Crystal record: Li3WO3F3 (R3)

Li3WO3F3 was derived from K3WO3F3 (R3; itself a constructed crystal) by replacing K by Cs, then replacing Cs by Li.

Our DFT code relaxed the cell in PBEsol, with our DFT code's soft PAW datasets, plane waves to 420 eV, Gaussian smearing of 0.02 eV. A copy was also relaxed with the hybrid HSE06 (our DFT code) and the machine-learned potential PET-OMat-S+D3(BJ).

Computing times, on virtual CPUs of a shared AMD EPYC server
Method | k-points | One run
PBEsol (our DFT code) | 6×6×6 | 25 s on 1 CPU
r2SCAN (our DFT code) | 6×6×6 | 18 s on 1 CPU
HSE06 (our DFT code) | 3×3×3 | 31 s on 1 CPU
Hartree-Fock (our DFT code) | 3×3×3 | 42 s on 1 CPU
PET-OMat-S+D3(BJ) | n/a | under 1 s on 1 CPU
One run is the wall time to compute the 10-atom cell from scratch, at fixed geometry with those k-points, plus any analysis of its bands, orbitals and charges, which differs between methods. Semilocal runs correct the energies, forces and stresses of HSE06 (our DFT code) and Hartree-Fock (our DFT code) for a coarse k-mesh, and a single run's time leaves them out.

Spin-orbit coupling is left out of the properties listed below, though the crystal holds W. The HSE06 k-mesh is coarse, which can put its gap about 0.05 eV off.

data_Li3WO3F3
_symmetry_space_group_name_H-M 'R3'
_symmetry_Int_Tables_number 146
_cell_length_a 5.064
_cell_length_b 5.064
_cell_length_c 13.902
_cell_angle_alpha 90
_cell_angle_beta 90
_cell_angle_gamma 120
loop_
_atom_site_label
_atom_site_fract_x
_atom_site_fract_y
_atom_site_fract_z
O1 0.3386 0.03 0.1237
F1 0.3296 0.374 0.2958
Li1 0 0 0.0213
Li2 0 0 0.2223
Li3 0 0 0.5169
W1 0 0 0.736

Property | PBEsol | HSE06 | PET-OMat-S+D3(BJ)
Band gap (eV) | 4.66 | 6.41 | n/a
Formation energy (eV/atom) | −2.613 | −2.643 | n/a
Volume per atom (Å³) | 10.29 | 10.38 | 10.42
Mean static permittivity | 10.8 | n/a | n/a
Bulk modulus (GPa) | 64 | 64 | 66
Harmonic-mean hole mass (m_e) | 3.49 | n/a | n/a

In PBEsol the gap is indirect; the valence edge is mainly O p; the conduction edge is mainly W d. Hartree-Fock typically makes a semiconductor's gap 5.9 eV too wide. Hartree-Fock in our DFT code disagrees on the band gap, giving 15.26 eV. TM in the program VASP has no result, as its relaxation didn't settle in 14 steps.

At 0 K, PBEsol finds no imaginary vibration at the zone centre.